Relaxed structures from a DFT study of C on B's site next to a vacancy of N in BN (F-43m)

They can include metastable forms and reference structures, such as a clean host or a free molecule. Learned potentials proposed many of the starting structures, and made any amorphous part.

A periodic cell (B127CN127, charge +1, net moment 1 μB), relaxed in HSE06:
255
Lattice="-7.1926 7.1926 7.1926 7.1926 -7.1926 7.1926 7.1926 7.1926 -7.1926" pbc="T T T"
B 7.192 5.398 -5.396
B 5.396 7.196 -5.392
N 8.09 4.496 -4.496
N 6.293 6.296 -4.495
N 4.497 8.096 -4.494
B 7.189 3.604 -3.6
B 10.783 3.592 -3.593
B 5.393 5.398 -3.597
B 3.596 7.195 -3.595
N 6.293 4.496 -2.699
N 9.888 4.494 -2.697
N 4.494 6.295 -2.696
N 2.698 8.094 -2.696
B 10.788 1.797 -1.791
B 1.798 3.596 -1.799
B 5.395 3.596 -1.803
B 8.992 3.599 -1.797
B 3.596 5.395 -1.799
B 7.192 5.396 -1.798
B 5.392 7.193 -1.796
B 3.596 8.992 -1.795
B 1.797 10.789 -1.798
N 0.9 0.902 -0.898
N 11.686 0.9 -0.898
N 2.7 2.696 -0.9
N 6.298 2.683 -0.914
N 9.889 2.694 -0.9
N 0.899 4.497 -0.897
N 4.496 4.493 -0.9
N 8.092 4.494 -0.9
N 2.695 6.293 -0.897
N 6.291 6.293 -0.898
N 4.491 8.092 -0.894
N 2.696 9.889 -0.896
B 0.001 0.003 0.001
B 10.798 0.004 0.009
B 1.801 1.799 0
B 5.4 1.793 -0.006
B 8.998 1.797 -0.001
B 0.003 3.602 0.005
B 3.599 3.593 -0.002
B 7.196 3.592 -0.006
B 1.799 5.394 -0.003
B 5.393 5.392 0
B 3.59 7.19 0.005
B 7.19 7.192 0.001
B 1.793 8.99 0.001
B 5.39 8.988 0.004
B 3.593 10.786 0.003
N 0.899 -0.898 0.899
N 11.689 -0.896 0.901
N -0.898 0.903 0.901
N 2.702 0.899 0.895
N 6.298 0.894 0.892
N 9.891 0.9 0.898
N 0.901 2.705 0.905
N 4.499 2.694 0.894
N 8.093 2.691 0.892
N -0.894 4.511 0.914
N 2.696 4.497 0.903
N 6.294 4.491 0.895
N 0.896 6.296 0.902
N 4.488 6.292 0.905
N 8.09 6.293 0.899
N 2.682 8.087 0.914
N 6.29 8.091 0.901
N 0.893 9.892 0.898
N 4.489 9.886 0.903
N 2.696 11.685 0.901
B 7.192 -1.799 1.801
B 10.787 -1.794 1.8
B 1.8 0 1.796
B 5.397 -0.002 1.796
B 8.991 0.001 1.8
B 0.002 1.801 1.801
B 3.6 1.796 1.794
B 7.195 1.796 1.796
B 10.792 1.803 1.801
B -1.793 3.603 1.804
B 1.805 3.598 1.8
B 5.397 3.593 1.794
B 8.993 3.597 1.798
B 0.013 5.409 1.805
B 3.595 5.388 1.8
B 7.193 5.393 1.796
B 1.783 7.18 1.805
B 5.392 7.191 1.801
B -0.026 9.014 1.775
B 3.59 8.985 1.804
B 1.793 10.789 1.8
N 8.089 -2.697 2.698
N 11.685 -2.693 2.696
N 2.698 -0.9 2.695
N 6.293 -0.9 2.696
N 9.889 -0.897 2.698
N 0.9 0.901 2.697
N 4.497 0.898 2.694
N 8.093 0.9 2.696
N -0.894 2.705 2.702
N 2.698 2.699 2.697
N 6.295 2.696 2.694
N 9.894 2.702 2.698
N -2.683 4.511 2.702
N 0.898 4.521 2.726
N 4.493 4.495 2.697
N 8.092 4.494 2.695
N 2.671 6.295 2.726
N 6.292 6.292 2.697
N -0.891 6.352 2.706
N 0.841 8.084 2.706
N 4.488 8.087 2.702
N -0.909 9.901 2.688
N 2.682 9.875 2.702
C -0.089 7.282 3.507
B 7.19 -3.597 3.597
B 10.783 -3.591 3.593
B 1.798 -1.797 3.596
B 5.392 -1.8 3.597
B 8.989 -1.796 3.596
B 0 0.001 3.597
B 3.596 -0.001 3.594
B 7.193 0 3.596
B -1.796 1.801 3.599
B 1.798 1.796 3.596
B 5.396 1.796 3.593
B 8.992 1.8 3.597
B -3.592 3.602 3.6
B 0.005 3.599 3.602
B 3.605 3.588 3.593
B 7.193 3.596 3.594
B -1.792 5.409 3.61
B 1.841 5.352 3.606
B 5.396 5.394 3.596
B 3.594 7.187 3.602
B -1.822 9.014 3.571
B 1.783 8.985 3.61
B 5.392 8.988 3.599
N -0.891 8.084 4.437
N 8.09 -4.494 4.496
N 6.291 -2.698 4.496
N 9.888 -2.696 4.495
N 0.898 -0.899 4.495
N 4.494 -0.9 4.495
N 8.091 -0.898 4.496
N -0.9 0.901 4.497
N 2.696 0.899 4.493
N 6.293 0.899 4.494
N -2.691 2.705 4.498
N 0.9 2.699 4.497
N 4.497 2.696 4.493
N 8.092 2.698 4.495
N -4.494 4.497 4.496
N -0.87 4.521 4.495
N 2.701 4.492 4.505
N 6.293 4.496 4.493
N -2.695 6.296 4.493
N 4.494 6.292 4.497
N 2.671 8.063 4.495
N -2.699 9.892 4.49
N 0.896 9.887 4.493
N 4.488 9.884 4.498
B 7.193 -5.392 5.397
B 5.393 -3.596 5.398
B 3.596 -1.797 5.395
B 7.192 -1.798 5.394
B 1.796 0 5.393
B 5.393 0.001 5.391
B 8.99 0.001 5.394
B -0.001 1.796 5.395
B 3.595 1.797 5.391
B 7.192 1.8 5.391
B -1.797 3.598 5.402
B 1.802 3.587 5.399
B 5.395 3.598 5.391
B -3.599 5.394 5.396
B 0.009 5.352 5.438
B 3.605 5.391 5.399
B 7.192 5.396 5.393
B -1.792 7.18 5.38
B 1.841 7.184 5.437
B 5.396 7.194 5.395
B -3.596 8.99 5.39
B 0.013 8.985 5.38
N 6.294 -4.491 6.299
N 4.496 -2.696 6.297
N 2.696 -0.899 6.293
N 6.293 -0.897 6.294
N 0.896 0.899 6.293
N 4.492 0.901 6.289
N 8.09 0.9 6.294
N -0.9 2.699 6.295
N 2.696 2.696 6.293
N 6.292 2.7 6.289
N -2.694 4.497 6.293
N 0.908 4.492 6.297
N 4.496 4.496 6.293
N 8.091 4.497 6.293
N -4.494 6.293 6.292
N -0.87 6.295 6.268
N 2.701 6.285 6.297
N 6.293 6.296 6.293
N -2.683 8.087 6.279
N 0.898 8.063 6.268
B 5.397 -5.39 7.196
B 3.599 -3.593 7.196
B 1.798 -1.797 7.193
B 5.395 -1.793 7.193
B 3.591 0.004 7.187
B 7.189 0.004 7.186
B 1.794 1.797 7.192
B 5.386 1.807 7.181
B -0.004 3.588 7.202
B 3.594 3.599 7.191
B 7.188 3.602 7.187
B -5.396 5.395 7.193
B -1.797 5.388 7.192
B 1.802 5.391 7.202
B 5.395 5.398 7.192
B -3.592 7.19 7.187
B 0.005 7.187 7.191
N 4.499 -4.489 8.096
N 2.7 -2.696 8.093
N 4.494 -0.893 8.091
N 2.693 0.901 8.089
N 6.284 0.909 8.081
N 0.896 2.696 8.094
N 4.49 2.702 8.087
N -0.9 4.495 8.09
N 2.696 4.496 8.093
N 6.292 4.5 8.089
N -2.691 6.292 8.085
N 0.9 6.292 8.091
B 3.597 -1.793 8.992
B 1.794 0.001 8.99
B 5.371 0.026 8.968
B -0.004 1.796 8.993
B 3.584 1.807 8.983
B -1.803 3.593 8.994
B 1.794 3.598 8.992
B 5.386 3.608 8.983
B -3.597 5.392 8.99
N 2.697 -0.897 9.89
N 0.897 0.899 9.89
N 4.484 0.909 9.881
N -0.903 2.696 9.892
N 2.693 2.701 9.888
N -2.702 4.491 9.891
B 1.797 -1.798 10.789
B -0.001 0 10.789
B 3.589 0.004 10.785
B 1.794 1.8 10.788
N 0.899 -0.898 11.688
N -0.901 0.9 11.69
N 2.697 0.9 11.687
B 1.797 0.001 12.587

A periodic cell (B127CN127, charge +2), relaxed in DD-r2SCAN (22.4% exact exchange):
255
Lattice="-7.1836 7.1836 7.1836 7.1836 -7.1836 7.1836 7.1836 7.1836 -7.1836" pbc="T T T"
B 5.389 7.182 -5.39
N 4.491 4.492 -4.488
N 6.29 6.282 -4.493
N 4.492 8.082 -4.489
B 3.595 3.594 -3.59
B 5.394 5.386 -3.593
B 3.6 7.187 -3.589
N 4.489 2.694 -2.694
N 2.699 4.495 -2.689
N 6.29 4.486 -2.697
N 4.496 6.294 -2.685
N 2.708 8.089 -2.679
B 3.589 1.799 -1.798
B 10.772 1.792 -1.787
B 1.802 3.597 -1.79
B 5.389 3.589 -1.797
B 8.983 3.586 -1.796
B 3.6 5.39 -1.792
B 7.191 5.378 -1.804
B 1.804 7.191 -1.788
B 5.412 7.175 -1.804
B 3.602 8.993 -1.799
N 4.486 0.897 -0.899
N 11.67 0.897 -0.898
N 2.694 2.695 -0.898
N 6.286 2.692 -0.899
N 9.877 2.691 -0.899
N 0.904 4.495 -0.894
N 4.492 4.49 -0.897
N 8.084 4.486 -0.903
N 2.708 6.3 -0.89
N 6.289 6.284 -0.902
N 0.906 8.088 -0.891
N 4.528 8.118 -0.861
N 2.705 9.882 -0.889
B 3.589 0.009 -0.003
B 7.18 0 0.005
B 10.773 -0.003 0.003
B 1.794 1.798 -0.001
B 5.387 1.797 0.001
B 8.978 1.794 0.003
B 0.002 3.593 0.003
B 3.593 3.59 0.001
B 7.184 3.589 -0.002
B 1.801 5.388 0.006
B 5.39 5.38 -0.003
B -0.001 7.186 0.005
B 3.602 7.18 0.014
B 1.784 8.986 0.007
N 8.081 -0.899 0.903
N 11.673 -0.899 0.898
N 2.693 0.897 0.896
N 6.286 0.897 0.901
N 9.877 0.897 0.9
N 0.897 2.693 0.898
N 4.489 2.693 0.898
N 8.081 2.694 0.898
N -0.898 4.489 0.9
N 2.694 4.49 0.901
N 6.284 4.49 0.895
N 0.898 6.285 0.903
N 4.488 6.287 0.899
N -0.898 8.08 0.901
N 2.705 8.09 0.902
N 0.898 9.876 0.897
B 7.208 -1.773 1.815
B 10.779 -1.794 1.799
B 1.799 -0.001 1.791
B 5.39 0.009 1.798
B 8.986 0.005 1.802
B 0.001 1.793 1.793
B 3.591 1.796 1.796
B 7.185 1.799 1.798
B 10.776 1.796 1.795
B 1.793 3.587 1.799
B 5.386 3.59 1.795
B 8.977 3.594 1.792
B -0.006 5.38 1.802
B 3.588 5.377 1.799
B 7.179 5.39 1.787
B 1.772 7.158 1.815
B 5.373 7.18 1.785
B -0.01 8.976 1.798
B 1.788 10.765 1.786
B 0 12.567 1.791
B 3.47 8.839 1.917
N 8.087 -2.688 2.7
N 2.702 -0.909 2.685
N 6.292 -0.895 2.699
N 9.883 -0.893 2.7
N 0.901 0.892 2.691
N 4.492 0.897 2.694
N 8.087 0.901 2.7
N -0.899 2.69 2.695
N 2.691 2.691 2.696
N 6.285 2.695 2.694
N 9.877 2.696 2.694
N 0.892 4.484 2.7
N 4.486 4.49 2.693
N 8.076 4.495 2.688
N -0.903 6.279 2.7
N 2.687 6.279 2.7
N 6.277 6.3 2.679
N 0.893 8.074 2.699
N 4.485 8.09 2.682
N -0.898 9.875 2.694
N 2.714 9.87 2.673
N 0.908 11.664 2.685
B 7.208 -3.573 3.616
B 1.802 -1.804 3.585
B 5.409 -1.776 3.612
B 8.992 -1.786 3.602
B 0.008 -0.009 3.583
B 3.596 -0.001 3.588
B 7.193 0.011 3.601
B -1.793 1.792 3.584
B 1.796 1.789 3.591
B 5.389 1.798 3.593
B 8.985 1.802 3.593
B -0.005 3.583 3.594
B 3.588 3.587 3.594
B 7.177 3.597 3.585
B -1.803 5.382 3.593
B 1.785 5.374 3.602
B 5.381 5.388 3.586
B -0.012 7.173 3.601
B 3.572 7.158 3.616
B -1.8 8.978 3.593
B 1.775 8.957 3.612
B 0 10.77 3.588
N 8.081 -4.485 4.489
N 2.702 -2.703 4.479
N 6.292 -2.689 4.494
N 0.905 -0.906 4.483
N 4.494 -0.902 4.487
N 8.09 -0.89 4.498
N -0.894 0.893 4.488
N 2.696 0.892 4.486
N 6.29 0.901 4.493
N -2.695 2.694 4.491
N 0.889 2.687 4.499
N 4.489 2.693 4.49
N 8.082 2.698 4.489
N -0.907 4.475 4.505
N 2.687 4.484 4.495
N 6.281 4.495 4.484
N -2.7 6.284 4.489
N 0.889 6.276 4.498
N 4.484 6.285 4.489
N -0.902 8.077 4.493
N 2.688 8.074 4.494
N 0.9 9.872 4.487
B 7.18 -5.383 5.389
B 5.39 -3.59 5.397
B 3.596 -1.8 5.387
B 7.193 -1.787 5.399
B 1.804 -0.009 5.379
B 5.393 0.004 5.392
B 0.007 1.771 5.38
B 3.594 1.793 5.386
B 7.182 1.8 5.39
B -1.811 3.58 5.384
B 1.793 3.583 5.392
B 5.384 3.593 5.385
B 8.955 3.611 5.362
B -3.612 5.411 5.362
B -0.008 5.378 5.395
B 3.585 5.38 5.393
B 7.172 5.397 5.378
B -1.802 7.184 5.39
B 1.786 7.173 5.399
B 5.382 7.186 5.389
B -0.005 8.974 5.392
N 6.286 -4.488 6.285
N 4.492 -2.695 6.285
N 2.696 -0.902 6.281
N 6.29 -0.895 6.289
N 0.899 0.893 6.281
N 4.491 0.897 6.285
N -0.936 2.655 6.323
N 2.692 2.69 6.286
N 6.285 2.696 6.285
N -2.699 4.477 6.295
N 0.882 4.475 6.294
N 4.487 4.489 6.286
N 8.077 4.494 6.279
N -4.495 6.289 6.279
N -0.906 6.277 6.293
N 2.687 6.279 6.29
N 6.281 6.289 6.281
N 0.894 8.077 6.289
B -3.713 3.712 7.044
B 5.386 -5.388 7.185
B 3.591 -3.592 7.185
B 1.796 -1.798 7.177
B 5.389 -1.795 7.187
B 0.007 -0.008 7.159
B 3.594 -0.002 7.181
C -1.792 1.791 7.179
B 1.803 1.792 7.18
B 5.386 1.796 7.184
B 0.003 3.58 7.198
B 3.592 3.59 7.184
B 7.174 3.594 7.18
B -5.409 5.408 7.162
B -1.803 5.398 7.19
B 1.794 5.382 7.19
B 5.384 5.388 7.182
N -0.936 0.934 8.043
N 6.286 -6.287 8.08
N 4.489 -4.49 8.082
N 2.691 -2.692 8.079
N 0.889 -0.89 8.075
N 4.489 -0.899 8.081
N 2.692 0.898 8.078
N 0.896 2.694 8.082
N 4.489 2.694 8.082
N -4.47 4.468 8.074
N -0.908 4.477 8.086
N 2.693 4.489 8.084
N 6.286 4.489 8.079
N -6.283 6.282 8.076
N -2.694 6.285 8.081
B 5.386 -3.594 8.978
B 3.588 -1.794 8.976
B 1.793 0.004 8.971
B 5.384 -0.003 8.981
B 0.003 1.81 8.968
B 3.592 1.796 8.978
B 1.805 3.595 8.983
B 5.386 3.591 8.98
B -3.582 5.394 8.969
B -1.656 3.712 9.1
N 4.486 -2.695 9.878
N 2.687 -0.893 9.872
N 0.882 0.905 9.863
N 4.487 0.897 9.877
N -0.908 2.698 9.865
N 2.693 2.696 9.877
N -2.687 4.468 9.857
B 3.588 -3.589 10.766
B 1.785 -1.786 10.763
B -0.008 0.007 10.767
B 3.585 0.005 10.768
B -1.803 1.802 10.786
B 1.794 1.802 10.77
B -3.582 3.581 10.782
N 2.687 -2.688 11.667
N 0.889 -0.89 11.664
N -0.906 0.905 11.665
N 2.687 0.901 11.667
N -2.694 2.692 11.673
B 1.786 0.011 12.561
N 0.894 0.901 13.465
B -0.005 0.004 14.362

A periodic cell (B127CN127, charge +1, net moment 1 μB), relaxed in DD-r2SCAN (22.4% exact exchange):
255
Lattice="-7.1836 7.1836 7.1836 7.1836 -7.1836 7.1836 7.1836 7.1836 -7.1836" pbc="T T T"
B 7.182 5.391 -5.389
B 5.389 7.187 -5.385
N 8.079 4.49 -4.49
N 6.285 6.287 -4.489
N 4.491 8.085 -4.488
B 7.179 3.599 -3.595
B 10.769 3.587 -3.588
B 5.385 5.391 -3.592
B 3.591 7.186 -3.59
N 6.284 4.49 -2.695
N 9.875 4.488 -2.693
N 4.488 6.287 -2.693
N 8.08 6.286 -2.694
N 2.694 8.084 -2.692
B 10.774 1.794 -1.788
B 1.795 3.591 -1.797
B 5.388 3.591 -1.8
B 8.98 3.595 -1.794
B 3.591 5.387 -1.797
B 7.182 5.389 -1.796
B 5.385 7.183 -1.793
B 3.59 8.98 -1.792
B 1.794 10.775 -1.795
N 0.898 0.9 -0.896
N 11.671 0.898 -0.896
N 2.696 2.692 -0.899
N 6.29 2.679 -0.913
N 9.876 2.691 -0.898
N 0.898 4.491 -0.896
N 4.49 4.487 -0.899
N 8.081 4.488 -0.899
N 2.691 6.285 -0.896
N 6.282 6.285 -0.896
N 4.484 8.081 -0.892
N 2.691 9.876 -0.894
B 0 0.002 0.001
B 10.783 0.003 0.01
B 1.798 1.796 0
B 5.393 1.79 -0.006
B 8.986 1.794 0
B 0.003 3.597 0.005
B 3.594 3.588 -0.002
B 7.186 3.587 -0.005
B 1.796 5.386 -0.002
B 5.386 5.385 0
B 3.585 7.18 0.005
B 7.18 7.183 0.001
B 1.79 8.978 0.001
B 5.382 8.976 0.004
B 3.588 10.772 0.004
B 1.794 12.571 0.001
N 0.898 -0.897 0.898
N 11.674 -0.896 0.9
N -0.897 0.902 0.9
N 2.698 0.897 0.894
N 6.29 0.893 0.891
N 9.878 0.898 0.897
N 0.899 2.701 0.905
N 4.493 2.69 0.893
N 8.083 2.688 0.891
N -0.894 4.505 0.914
N 2.692 4.49 0.902
N 6.285 4.485 0.894
N 0.895 6.288 0.902
N 4.482 6.283 0.905
N 8.08 6.285 0.898
N 2.678 8.076 0.914
N 6.281 8.08 0.9
N 0.891 9.879 0.897
N 4.483 9.873 0.902
N 2.691 11.67 0.9
B 7.182 -1.797 1.799
B 10.773 -1.792 1.798
B 1.797 -0.001 1.794
B 5.389 -0.003 1.794
B 8.979 0.001 1.799
B 0.001 1.798 1.799
B 3.595 1.793 1.792
B 7.185 1.793 1.794
B 10.778 1.8 1.8
B -1.791 3.598 1.803
B 1.803 3.592 1.798
B 5.39 3.588 1.792
B 8.982 3.592 1.796
B 0.013 5.402 1.802
B 3.59 5.38 1.798
B 7.183 5.386 1.794
B 1.781 7.169 1.802
B 5.384 7.181 1.799
B -0.027 9.003 1.773
B 3.584 8.973 1.803
B 1.79 10.775 1.798
N 8.078 -2.694 2.695
N 11.669 -2.69 2.693
N 2.694 -0.899 2.692
N 6.284 -0.9 2.693
N 9.876 -0.896 2.695
N 0.899 0.899 2.694
N 4.491 0.896 2.691
N 8.082 0.898 2.693
N -0.894 2.701 2.699
N 2.694 2.695 2.694
N 6.286 2.692 2.691
N 9.881 2.698 2.695
N -2.68 4.505 2.7
N 0.896 4.515 2.723
N 4.487 4.488 2.694
N 8.081 4.488 2.692
N -0.891 6.343 2.702
N 2.667 6.286 2.723
N 6.283 6.284 2.694
N 0.839 8.074 2.702
N 4.482 8.076 2.699
N -0.909 9.888 2.685
N 2.678 9.862 2.7
C -0.09 7.273 3.503
B 7.18 -3.592 3.593
B 10.769 -3.586 3.588
B 1.795 -1.795 3.592
B 5.385 -1.798 3.593
B 8.977 -1.795 3.592
B -0.001 0.001 3.593
B 3.591 -0.001 3.59
B 7.183 0 3.592
B -1.794 1.798 3.595
B 1.796 1.794 3.592
B 5.389 1.793 3.589
B 8.98 1.798 3.593
B -3.588 3.597 3.596
B 0.005 3.594 3.598
B 3.6 3.583 3.589
B 7.184 3.591 3.59
B 1.837 5.346 3.603
B -1.791 5.402 3.606
B 5.389 5.387 3.592
B 8.977 5.388 3.592
B 3.589 7.178 3.598
B 7.182 7.183 3.593
B -1.82 9.003 3.567
B 1.781 8.974 3.606
B 5.384 8.977 3.595
N -0.891 8.074 4.432
N 8.08 -4.489 4.491
N 6.282 -2.695 4.491
N 9.875 -2.693 4.49
N 4.488 -0.899 4.489
N 8.08 -0.898 4.49
N -0.9 0.899 4.492
N 2.692 0.898 4.488
N 6.285 0.898 4.489
N -2.689 2.701 4.492
N 0.898 2.695 4.492
N 4.49 2.692 4.488
N 8.081 2.694 4.489
N -4.489 4.491 4.491
N -0.87 4.515 4.49
N 2.696 4.486 4.499
N 6.285 4.49 4.488
N -2.692 6.288 4.488
N 4.487 6.284 4.492
N 2.667 8.053 4.49
N 6.283 8.082 4.492
N -2.696 9.879 4.485
N 0.895 9.874 4.488
N 4.482 9.871 4.492
B 7.183 -5.386 5.39
B 5.386 -3.592 5.391
B 3.591 -1.795 5.389
B 7.182 -1.796 5.387
B 1.793 0 5.387
B 5.385 0.001 5.385
B 8.978 0 5.387
B -0.002 1.794 5.389
B 3.59 1.795 5.385
B 7.182 1.797 5.385
B -1.796 3.592 5.396
B 1.799 3.582 5.392
B 5.388 3.593 5.385
B 0.009 5.346 5.43
B -3.596 5.386 5.39
B 3.6 5.384 5.392
B 7.183 5.389 5.387
B -1.791 7.169 5.374
B 1.837 7.173 5.43
B 5.389 7.184 5.389
B -3.592 8.978 5.383
B 0.013 8.974 5.374
N 6.285 -4.485 6.291
N 4.49 -2.692 6.289
N 2.692 -0.898 6.285
N 6.284 -0.896 6.286
N 0.895 0.898 6.286
N 4.486 0.9 6.282
N 8.079 0.898 6.286
N -0.899 2.695 6.288
N 2.692 2.693 6.286
N 6.283 2.697 6.282
N -2.692 4.49 6.286
N 0.906 4.486 6.29
N 4.49 4.49 6.286
N 8.08 4.491 6.285
N -4.489 6.285 6.285
N -0.87 6.286 6.261
N 2.696 6.277 6.29
N 6.285 6.288 6.286
N -2.68 8.076 6.271
N 0.896 8.053 6.261
B 5.39 -5.383 7.188
B 3.594 -3.589 7.188
B 1.795 -1.795 7.184
B 5.388 -1.791 7.185
B 3.585 0.004 7.179
B 7.179 0.004 7.177
B 1.791 1.795 7.183
B 5.378 1.804 7.172
B -0.004 3.583 7.193
B 3.589 3.594 7.182
B 7.179 3.597 7.179
B -1.796 5.38 7.184
B 1.799 5.384 7.193
B 5.388 5.391 7.183
B -3.588 7.18 7.179
B 0.005 7.178 7.182
N 4.493 -4.484 8.086
N 2.696 -2.692 8.084
N 4.488 -0.892 8.081
N 2.688 0.9 8.079
N 6.275 0.907 8.071
N 0.894 2.692 8.084
N 4.484 2.699 8.077
N -0.899 4.488 8.081
N 2.692 4.49 8.083
N 6.283 4.494 8.079
N -2.689 6.283 8.075
N 0.898 6.284 8.081
B 3.591 -1.791 8.982
B 1.791 0.001 8.979
B 5.363 0.025 8.957
B -0.005 1.793 8.982
B 3.579 1.804 8.972
B -1.801 3.588 8.983
B 1.791 3.593 8.981
B 5.378 3.604 8.972
B -3.593 5.384 8.98
N 2.693 -0.896 9.878
N 0.895 0.898 9.878
N 4.478 0.907 9.869
N -0.903 2.692 9.88
N 2.688 2.697 9.876
N -2.699 4.485 9.879
B 3.583 0.004 10.772
B 1.791 1.797 10.775
N 0.897 -0.898 11.674
N 2.693 0.898 11.672
B 1.794 0 12.572
